Relaxed structures from a DFT study of interstitial O in a stack of monoclinic HfO2(001) between TiN(111) electrodes

They can include metastable forms and reference structures, such as a clean host or a free molecule. Learned potentials proposed many of the starting structures, and made any amorphous part.

A periodic cell (Hf72N60O144Ti80, net moment 0.7 μB), relaxed in HSE06:
356
Lattice="15.3412 0 0 0 10.3626 0 -0.6477 1.15 25.4566" pbc="T T T"
Ti 6.418 5.38 0.046
Ti 4.819 7.982 0.043
Ti 14.066 7.983 0.011
Ti 0.262 0.226 0.127
Ti 6.429 0.172 0.119
Ti 1.711 2.72 0.134
Ti 4.852 2.702 0.106
Ti 7.947 2.769 0.121
Ti 14.082 2.777 0.053
Ti 9.392 5.337 0.142
Ti 0.219 5.412 0.116
Ti 7.86 7.963 0.109
Ti 9.395 0.103 0.171
Ti 1.725 7.941 0.157
N 11.016 1.023 1.145
N 1.812 6.19 1.147
N 4.833 6.195 1.149
N 11.005 6.198 1.12
N 12.514 8.831 1.139
N 1.838 1.011 1.167
N 4.826 1.016 1.186
N 7.914 1.024 1.247
N 14.059 1.051 1.17
N 0.247 3.619 1.187
N 3.317 3.591 1.151
N 6.388 3.635 1.157
N 9.485 3.601 1.187
N 12.53 3.657 1.156
N 7.913 6.212 1.196
N 14.016 6.241 1.175
N 0.21 8.804 1.183
N 3.301 8.782 1.185
N 6.385 8.77 1.202
N 9.455 8.755 1.197
Ti 3.296 1.84 2.349
Ti 12.54 1.881 2.287
Ti 1.824 4.489 2.314
Ti 4.821 4.457 2.3
Ti 11.021 4.482 2.323
Ti 14.037 4.485 2.329
Ti 3.317 7.039 2.315
Ti 9.443 7.079 2.332
Ti 12.503 7.053 2.266
Ti 4.845 9.649 2.323
Ti 1.795 9.656 2.331
Ti 11.009 9.663 2.345
Ti 14.036 9.665 2.327
Ti 0.262 1.878 2.406
Ti 6.425 1.898 2.389
Ti 9.427 1.915 2.352
Ti 7.887 4.495 2.381
Ti 6.402 7.035 2.364
Ti 0.227 7.081 2.395
Ti 7.921 9.657 2.411
N 9.47 0.163 3.608
N 12.512 0.177 3.568
N 1.782 2.736 3.605
N 4.841 2.74 3.583
N 7.924 2.762 3.62
N 11.005 2.764 3.58
N 14.039 2.764 3.574
N 0.246 5.331 3.576
N 3.308 5.329 3.582
N 6.375 5.338 3.588
N 9.46 5.342 3.6
N 12.514 5.362 3.562
N 1.776 7.914 3.601
N 4.842 7.91 3.583
N 7.924 7.92 3.612
N 10.997 7.936 3.579
N 14.032 7.946 3.568
N 0.239 10.509 3.589
N 3.304 10.508 3.595
N 6.375 10.522 3.601
Ti 4.865 0.965 4.818
Ti 7.928 1.065 4.835
Ti 10.988 1.054 4.84
Ti 14.029 1.059 4.831
Ti 3.294 3.581 4.823
Ti 6.36 3.616 4.832
Ti 12.535 3.594 4.83
Ti 0.27 3.661 4.792
Ti 1.75 6.137 4.834
Ti 4.854 6.142 4.798
Ti 10.988 6.232 4.838
Ti 14.036 6.239 4.82
Ti 7.937 6.255 4.843
Ti 0.271 8.842 4.803
Ti 3.287 8.761 4.828
Ti 6.359 8.796 4.831
Ti 12.544 8.773 4.825
Ti 1.746 0.955 4.853
Ti 9.436 3.605 4.854
Ti 9.44 8.783 4.866
N 0.25 1.846 6.015
N 3.317 1.853 6.02
N 6.376 1.86 5.999
N 9.493 1.896 5.988
N 12.459 1.936 6.027
N 1.8 4.436 6.006
N 4.804 4.489 5.973
N 7.892 4.466 6.029
N 10.995 4.498 6.007
N 14.068 4.474 5.978
N 0.249 7.027 6.012
N 3.32 7.036 6.015
N 6.372 7.037 5.995
N 9.501 7.075 5.993
N 12.463 7.114 6.023
N 1.802 9.616 6.013
N 7.894 9.645 6.032
N 4.799 9.666 5.975
N 10.996 9.678 6.007
N 14.066 9.652 5.981
Ti 4.913 2.799 7.049
Ti 4.919 7.975 7.046
Ti 1.744 2.742 7.106
Ti 14.058 2.703 7.074
Ti 0.253 5.205 7.127
Ti 3.328 5.301 7.133
Ti 6.368 5.263 7.098
Ti 9.43 5.395 7.089
Ti 12.624 5.381 7.051
Ti 1.744 7.916 7.106
Ti 14.054 7.881 7.075
Ti 0.249 10.383 7.131
Ti 6.367 10.445 7.094
Ti 3.33 10.481 7.137
Ti 9.429 10.581 7.089
Ti 12.621 10.562 7.055
Ti 7.929 2.659 7.155
Ti 10.989 2.846 7.224
Ti 7.928 7.838 7.153
Ti 10.988 8.026 7.222
O 13.944 1.073 8.408
O 3.326 3.401 8.367
O 6.258 3.534 8.435
O 13.944 6.254 8.408
O 3.328 8.582 8.365
O 6.262 8.717 8.431
O 7.917 0.879 8.53
O 0.414 3.528 8.539
O 7.911 6.063 8.528
O 0.413 8.71 8.54
O 11.2 2.876 9.241
O 11.197 8.055 9.24
Hf 4.242 1.752 9.617
Hf 4.239 6.932 9.617
Hf 9.537 1.857 9.652
Hf 9.535 7.035 9.651
Hf 15.012 2.052 9.846
Hf 2.179 4.509 9.79
Hf 15.012 7.233 9.845
Hf 2.178 9.689 9.791
Hf 7.294 4.509 9.909
Hf 12.236 4.45 9.855
Hf 12.234 9.627 9.856
Hf 7.296 9.689 9.909
O 5.609 0.484 10.305
O 5.608 5.667 10.307
O 0.592 5.578 10.449
O 10.684 5.577 10.428
O 0.592 10.759 10.449
O 10.682 10.755 10.425
O 13.788 3.403 10.812
O 13.788 8.583 10.815
O 8.745 3.323 10.913
O 8.744 8.504 10.914
O 3.55 3.298 10.956
O 3.549 8.479 10.955
O 3.179 0.699 11.171
O 8.31 0.752 11.215
O 13.531 0.833 11.191
O 3.178 5.881 11.174
O 8.31 5.933 11.218
O 13.531 6.015 11.192
O 1.003 3.197 11.373
O 1.002 8.379 11.374
O 6.323 3.54 11.572
O 6.324 8.721 11.574
O 11.474 3.615 11.81
O 11.473 8.795 11.812
Hf 4.746 4.766 12.119
Hf 14.935 4.765 12.119
Hf 4.745 9.946 12.118
Hf 14.934 9.946 12.119
Hf 9.857 4.795 12.202
Hf 9.855 9.976 12.202
Hf 2.44 2.192 12.535
Hf 2.439 7.373 12.538
Hf 7.576 2.219 12.553
Hf 12.687 2.209 12.554
Hf 7.576 7.401 12.556
Hf 12.686 7.389 12.557
O 5.968 0.993 12.938
O 5.97 6.173 12.941
O 0.896 0.887 12.995
O 11.064 1.042 12.97
O 0.895 6.068 12.997
O 11.066 6.22 12.976
O 4.027 3.309 13.509
O 14.269 3.268 13.481
O 14.269 8.449 13.486
O 4.027 8.49 13.51
O 9.14 3.298 13.551
O 9.141 8.479 13.556
O 3.598 0.671 13.775
O 8.703 0.663 13.811
O 8.706 5.846 13.817
O 13.837 5.802 13.811
O 3.6 5.854 13.78
O 13.837 10.982 13.808
O 1.621 3.028 14.26
O 6.756 3 14.327
O 1.62 8.208 14.264
O 6.757 8.179 14.332
O 11.955 2.896 14.459
O 11.956 8.076 14.461
Hf 0.023 1.746 14.757
Hf 5.141 1.77 14.756
Hf 10.263 1.765 14.794
Hf 0.021 6.929 14.761
Hf 10.265 6.946 14.8
Hf 5.141 6.953 14.761
Hf 2.901 4.372 15.172
Hf 8.021 4.368 15.199
Hf 13.145 4.353 15.214
Hf 8.023 9.548 15.203
Hf 13.147 9.533 15.215
Hf 2.902 9.553 15.175
O 11.461 5.481 15.548
O 11.461 10.658 15.539
O 1.289 5.583 15.588
O 6.383 5.564 15.574
O 6.382 10.739 15.57
O 1.286 10.756 15.585
O 14.71 3.245 16.139
O 4.46 3.256 16.131
O 4.461 8.436 16.134
O 9.585 3.259 16.169
O 9.589 8.437 16.178
O 14.713 8.427 16.151
O 4.024 5.899 16.425
O 9.13 5.907 16.431
O 14.259 5.909 16.437
O 4.023 11.08 16.411
O 9.129 11.087 16.412
O 14.261 11.085 16.432
O 2.111 3.611 16.977
O 7.208 3.594 16.987
O 2.116 8.791 16.99
O 7.219 8.777 17.004
O 12.403 3.687 17.101
O 12.403 8.866 17.102
Hf 0.481 4.813 17.409
Hf 5.578 4.791 17.398
Hf 10.698 4.799 17.409
Hf 0.477 9.987 17.413
Hf 5.575 9.968 17.394
Hf 10.693 9.972 17.397
Hf 3.336 2.206 17.813
Hf 8.457 2.205 17.819
Hf 13.602 2.209 17.838
Hf 3.336 7.384 17.828
Hf 8.467 7.385 17.84
Hf 13.596 7.394 17.855
O 11.889 1.097 18.123
O 11.884 6.293 18.139
O 1.695 1.038 18.191
O 6.83 0.982 18.228
O 1.702 6.211 18.211
O 6.833 6.168 18.237
O -0.189 3.336 18.775
O 4.896 3.318 18.767
O 10.01 3.309 18.777
O -0.188 8.516 18.803
O 4.896 8.498 18.772
O 10.016 8.501 18.8
O 9.569 5.842 19.042
O 4.462 11.042 19.045
O 9.552 11.012 19.007
O 4.468 5.861 19.074
O 14.699 5.864 19.069
O 14.696 11.035 19.07
O 2.546 2.96 19.631
O 7.635 2.975 19.605
O 7.652 8.143 19.649
O 12.866 2.854 19.731
O 2.545 8.132 19.654
O 12.853 8.053 19.758
Hf 11.159 1.73 19.995
Hf 6.03 1.758 20.031
Hf 6.046 6.929 20.048
Hf 11.153 6.926 20.031
Hf 0.898 1.789 20.068
Hf 0.887 6.976 20.082
Hf 3.733 4.383 20.442
Hf 8.913 4.356 20.447
Hf 3.738 9.572 20.432
Hf 8.903 9.579 20.443
Hf 14.029 4.379 20.458
Hf 14.029 9.568 20.493
O 12.347 5.494 20.72
O 12.344 10.656 20.742
O 2.119 5.576 20.839
O 2.124 10.745 20.812
O 7.292 5.577 20.965
O 7.266 10.751 20.963
O 10.548 3.293 21.331
O 0.212 3.239 21.426
O 5.293 3.222 21.387
O 5.323 8.413 21.385
O 10.478 8.464 21.401
O 0.192 8.406 21.483
O 9.961 11.067 21.561
O 4.927 5.835 21.739
O -0.258 5.869 21.736
O 9.966 5.882 21.659
O 4.902 11.047 21.68
O -0.257 11.052 21.72
O 8.101 3.461 22.17
O 2.932 3.651 22.234
O 8.034 8.689 22.281
O 2.993 8.87 22.271
O 13.261 3.814 22.355
O 13.265 9.046 22.469
Hf 6.443 4.579 22.629
Hf 6.372 9.831 22.645
Hf 1.293 4.769 22.723
Hf 11.541 4.776 22.707
Hf 11.46 9.938 22.718
Hf 1.325 9.945 22.764
Hf 14.035 2.036 22.9
Hf 14.063 7.265 22.946
Hf 4.022 2.141 22.978
Hf 9.685 2.304 22.966
Hf 4.112 7.331 22.956
Hf 9.457 7.459 22.961
O 12.101 1.471 23.149
O 12.141 6.635 23.203
O 2.49 6.277 23.349
O 2.255 1.255 23.356
O 5.64 3.134 24.094
O 5.706 8.329 24.108
O -0.151 3.063 24.236
O 7.295 5.606 24.198
O 4.472 10.839 24.322
O 7.216 10.772 24.26
O 10.099 10.951 24.263
O 8.699 2.962 24.556
Ti 11.919 1.304 25.286
Ti 2.636 6.424 25.35
Ti 11.92 6.497 25.304
Ti 2.648 1.198 25.384
Ti 10.387 3.901 25.432
Ti 10.335 9.122 25.424

A periodic cell (Hf72N60O145Ti80, net moment 0.7 μB), relaxed in HSE06:
357
Lattice="15.3412 0 0 0 10.3626 0 -0.6477 1.15 25.4566" pbc="T T T"
Ti 14.099 2.779 0.05
Ti 6.429 5.379 0.037
Ti 4.823 7.981 0.038
Ti 14.084 7.975 0.007
Ti 0.283 0.219 0.129
Ti 6.439 0.174 0.113
Ti 1.729 2.719 0.135
Ti 4.858 2.7 0.103
Ti 7.948 2.766 0.108
Ti 9.401 5.333 0.127
Ti 0.236 5.411 0.115
Ti 7.875 7.962 0.099
Ti 9.398 0.096 0.157
Ti 1.741 7.941 0.161
N 11.029 1.021 1.135
N 6.399 3.634 1.149
N 12.545 3.652 1.145
N 4.844 6.197 1.144
N 11.018 6.195 1.109
N 12.528 8.83 1.127
N 1.853 1.007 1.171
N 4.838 1.013 1.182
N 7.925 1.024 1.238
N 14.073 1.048 1.162
N 0.261 3.617 1.182
N 3.329 3.591 1.155
N 9.498 3.601 1.174
N 1.827 6.189 1.151
N 7.926 6.21 1.183
N 14.033 6.24 1.168
N 0.227 8.804 1.183
N 3.312 8.78 1.194
N 6.395 8.77 1.193
N 9.471 8.754 1.184
Ti 9.439 1.913 2.338
Ti 12.557 1.88 2.277
Ti 1.831 4.484 2.322
Ti 4.835 4.458 2.29
Ti 11.042 4.483 2.318
Ti 14.052 4.484 2.319
Ti 3.334 7.034 2.326
Ti 9.453 7.078 2.317
Ti 12.518 7.058 2.252
Ti 4.857 9.647 2.324
Ti 11.023 9.662 2.334
Ti 14.048 9.661 2.313
Ti 3.311 1.831 2.355
Ti 0.275 1.874 2.385
Ti 6.433 1.896 2.376
Ti 7.904 4.494 2.369
Ti 6.414 7.033 2.35
Ti 0.245 7.086 2.398
Ti 1.804 9.652 2.356
Ti 7.938 9.655 2.397
N 12.529 0.178 3.55
N 12.527 5.36 3.548
N 9.488 0.163 3.592
N 1.797 2.731 3.603
N 4.856 2.741 3.575
N 7.945 2.763 3.601
N 11.017 2.768 3.563
N 14.053 2.765 3.563
N 0.268 5.335 3.577
N 3.326 5.332 3.584
N 6.39 5.336 3.573
N 9.477 5.336 3.582
N 1.795 7.911 3.614
N 4.857 7.911 3.582
N 7.948 7.918 3.591
N 11.008 7.935 3.558
N 14.048 7.942 3.561
N 0.264 10.5 3.597
N 3.322 10.5 3.605
N 6.388 10.522 3.586
Ti 4.872 0.967 4.825
Ti 14.065 1.045 4.805
Ti 7.937 1.061 4.807
Ti 11.003 1.069 4.819
Ti 0.283 3.646 4.796
Ti 3.33 3.602 4.81
Ti 6.385 3.605 4.815
Ti 9.457 3.613 4.84
Ti 12.544 3.592 4.824
Ti 4.88 6.139 4.799
Ti 1.766 6.156 4.844
Ti 7.95 6.247 4.823
Ti 11.006 6.243 4.828
Ti 14.037 6.198 4.779
Ti 0.27 8.812 4.84
Ti 3.299 8.765 4.849
Ti 6.401 8.789 4.807
Ti 9.465 8.783 4.848
Ti 12.553 8.771 4.803
Ti 1.774 1.006 4.855
N 0.251 1.849 6.003
N 3.333 1.838 6.016
N 6.399 1.869 5.982
N 9.505 1.9 5.972
N 12.479 1.935 6.005
N 1.805 4.425 5.999
N 4.84 4.487 5.974
N 7.912 4.469 6.01
N 11.014 4.5 5.998
N 14.081 4.475 5.967
N 0.254 7.043 6.014
N 3.337 7.039 6.015
N 6.407 7.036 5.98
N 9.521 7.073 5.977
N 12.477 7.109 6.004
N 1.815 9.596 6.041
N 4.848 9.663 5.974
N 7.937 9.656 6
N 11.008 9.68 5.986
N 14.052 9.666 5.965
Ti 4.917 2.778 7.034
Ti 12.641 5.385 7.04
Ti 14.041 7.901 7.048
Ti 4.979 7.985 7.044
Ti 12.604 10.572 7.024
Ti 1.774 2.722 7.09
Ti 7.954 2.672 7.122
Ti 14.07 2.708 7.054
Ti 0.249 5.25 7.102
Ti 3.32 5.282 7.121
Ti 6.396 5.271 7.074
Ti 9.453 5.396 7.073
Ti 7.973 7.861 7.114
Ti 0.24 10.381 7.109
Ti 6.431 10.464 7.063
Ti 9.46 10.589 7.074
Ti 10.999 2.852 7.231
Ti 11.009 8.036 7.235
Ti 3.359 10.437 7.183
Ti 1.791 7.856 7.297
O 6.425 8.79 8.349
O 13.932 1.065 8.382
O 3.351 3.368 8.37
O 6.311 3.577 8.406
O 13.997 6.279 8.379
O 3.647 8.709 8.375
O -0.002 8.805 8.384
O 7.951 0.89 8.521
O 0.422 3.45 8.53
O 7.914 6.069 8.515
O 11.205 2.885 9.234
O 11.208 8.041 9.248
O 1.825 7.566 9.372
Hf 4.213 1.737 9.637
Hf 3.943 6.927 9.559
Hf 9.528 7.04 9.641
Hf 9.539 1.886 9.655
Hf 2.117 4.407 9.794
Hf -0.211 7.257 9.795
Hf 14.977 2.009 9.861
Hf 12.235 4.472 9.883
Hf 2.155 9.586 9.854
Hf 12.243 9.619 9.882
Hf 7.285 9.725 9.936
Hf 7.181 4.588 9.951
O 5.603 0.487 10.308
O 5.474 5.693 10.308
O 0.505 5.479 10.408
O 10.637 5.556 10.406
O 0.577 10.73 10.437
O 10.671 10.749 10.402
O 13.751 3.354 10.828
O 13.805 8.532 10.823
O 8.681 3.355 10.879
O 8.742 8.52 10.889
O 3.514 3.267 10.96
O 3.581 8.478 11.065
O 3.181 0.688 11.182
O 8.31 0.778 11.214
O 13.498 0.806 11.174
O 3.066 5.829 11.218
O 13.445 5.944 11.206
O 8.271 5.962 11.212
O 0.967 3.151 11.379
O 6.273 3.57 11.582
O 0.999 8.495 11.576
O 6.345 8.767 11.603
O 11.433 3.607 11.801
O 11.478 8.806 11.804
Hf 4.683 4.805 12.118
Hf 14.903 4.759 12.11
Hf 14.918 9.935 12.147
Hf 9.823 4.798 12.19
Hf 4.722 9.935 12.152
Hf 9.845 9.978 12.194
Hf 7.542 2.239 12.545
Hf 12.669 2.208 12.547
Hf 12.684 7.373 12.546
Hf 2.423 2.175 12.551
Hf 2.424 7.38 12.578
Hf 7.55 7.412 12.567
O 5.948 1.016 12.941
O 5.938 6.194 12.944
O 0.868 0.892 13.008
O 11.045 1.043 12.96
O 0.844 6.084 12.985
O 11.031 6.232 12.952
O 3.998 3.313 13.517
O 9.116 3.301 13.535
O 14.244 3.268 13.488
O 9.125 8.487 13.546
O 14.24 8.453 13.518
O 4.024 8.501 13.575
O 13.806 0.627 13.813
O 3.579 0.672 13.79
O 8.684 0.666 13.806
O 8.682 5.847 13.812
O 13.802 5.806 13.815
O 3.583 5.858 13.801
O 1.6 3.022 14.272
O 6.741 3.007 14.332
O 1.629 8.165 14.342
O 11.929 2.902 14.447
O 6.749 8.176 14.354
O 11.929 8.076 14.453
Hf 0.001 1.745 14.762
Hf 5.126 1.778 14.758
Hf 10.243 1.766 14.784
Hf -0.002 6.924 14.77
Hf 10.248 6.949 14.788
Hf 5.124 6.958 14.778
Hf 2.885 4.366 15.176
Hf 8.005 4.373 15.198
Hf 13.125 4.351 15.208
Hf 13.126 9.527 15.213
Hf 2.892 9.551 15.204
Hf 8.009 9.557 15.202
O 11.44 5.48 15.538
O 11.44 10.659 15.532
O 1.261 5.562 15.584
O 6.369 5.564 15.581
O 1.264 10.749 15.591
O 6.363 10.741 15.572
O 14.691 3.246 16.145
O 4.448 3.258 16.14
O 9.568 3.261 16.16
O 4.455 8.434 16.171
O 9.573 8.44 16.173
O 14.696 8.426 16.167
O 4.008 5.9 16.435
O 9.113 5.91 16.428
O 14.24 5.907 16.441
O 4.01 11.084 16.42
O 9.112 11.091 16.41
O 14.241 11.085 16.434
O 2.1 3.612 16.988
O 7.196 3.597 16.991
O 2.113 8.809 17.028
O 7.213 8.789 17.015
O 12.383 3.685 17.096
O 12.383 8.863 17.1
Hf 0.466 4.812 17.408
Hf 5.566 4.792 17.401
Hf 10.684 4.802 17.401
Hf 0.46 9.989 17.418
Hf 5.563 9.97 17.401
Hf 10.677 9.973 17.391
Hf 3.325 2.207 17.818
Hf 8.446 2.209 17.816
Hf 13.588 2.211 17.834
Hf 3.329 7.385 17.84
Hf 8.455 7.388 17.836
Hf 13.584 7.395 17.855
O 11.875 1.098 18.118
O 11.871 6.293 18.135
O 1.679 1.046 18.194
O 6.819 0.988 18.231
O 1.686 6.216 18.21
O 6.82 6.174 18.238
O -0.201 3.335 18.779
O 4.885 3.319 18.774
O 9.998 3.311 18.772
O -0.199 8.516 18.813
O 4.891 8.501 18.79
O 10.005 8.502 18.797
O 9.556 5.843 19.039
O 4.452 11.043 19.049
O 9.539 11.013 19.005
O 4.458 5.861 19.079
O 14.686 5.864 19.069
O 14.683 11.035 19.071
O 2.539 2.957 19.64
O 7.626 2.98 19.607
O 12.854 2.855 19.728
O 2.543 8.121 19.674
O 7.645 8.144 19.653
O 12.842 8.053 19.758
Hf 11.151 1.729 19.987
Hf 6.021 1.762 20.03
Hf 6.038 6.933 20.049
Hf 11.142 6.928 20.025
Hf 0.889 1.787 20.066
Hf 0.878 6.974 20.081
Hf 3.727 4.382 20.442
Hf 8.906 4.358 20.441
Hf 3.732 9.572 20.435
Hf 8.892 9.582 20.44
Hf 14.02 4.378 20.454
Hf 14.022 9.566 20.492
O 12.337 5.492 20.715
O 12.334 10.653 20.735
O 2.108 5.57 20.84
O 2.113 10.74 20.812
O 7.287 5.58 20.966
O 7.257 10.756 20.966
O 10.542 3.294 21.325
O 0.203 3.237 21.429
O 5.289 3.226 21.391
O 5.319 8.417 21.392
O 10.468 8.466 21.397
O 0.189 8.404 21.489
O 9.956 11.07 21.558
O 4.921 5.838 21.738
O -0.265 5.867 21.735
O 9.961 5.886 21.658
O -0.262 11.051 21.72
O 4.893 11.053 21.676
O 8.098 3.463 22.169
O 2.929 3.654 22.24
O 8.024 8.697 22.284
O 2.994 8.876 22.28
O 13.255 3.813 22.352
O 13.26 9.044 22.464
Hf 6.438 4.585 22.625
Hf 6.359 9.84 22.646
Hf 1.29 4.771 22.723
Hf 11.537 4.78 22.699
Hf 11.458 9.941 22.71
Hf 1.324 9.947 22.763
Hf 14.046 2.044 22.896
Hf 14.072 7.269 22.943
Hf 4.022 2.145 22.977
Hf 9.678 2.307 22.954
Hf 4.111 7.332 22.956
Hf 9.443 7.463 22.952
O 12.12 1.463 23.15
O 12.156 6.628 23.201
O 2.489 6.28 23.348
O 2.258 1.255 23.359
O 5.649 3.13 24.094
O 5.711 8.325 24.109
O -0.136 3.065 24.236
O 7.309 5.609 24.192
O 4.486 10.833 24.313
O 7.226 10.776 24.256
O 10.11 10.955 24.255
O 8.709 2.96 24.553
Ti 11.934 1.302 25.279
Ti 2.645 6.426 25.35
Ti 11.932 6.495 25.293
Ti 2.657 1.197 25.386
Ti 10.394 3.901 25.423
Ti 10.348 9.12 25.414
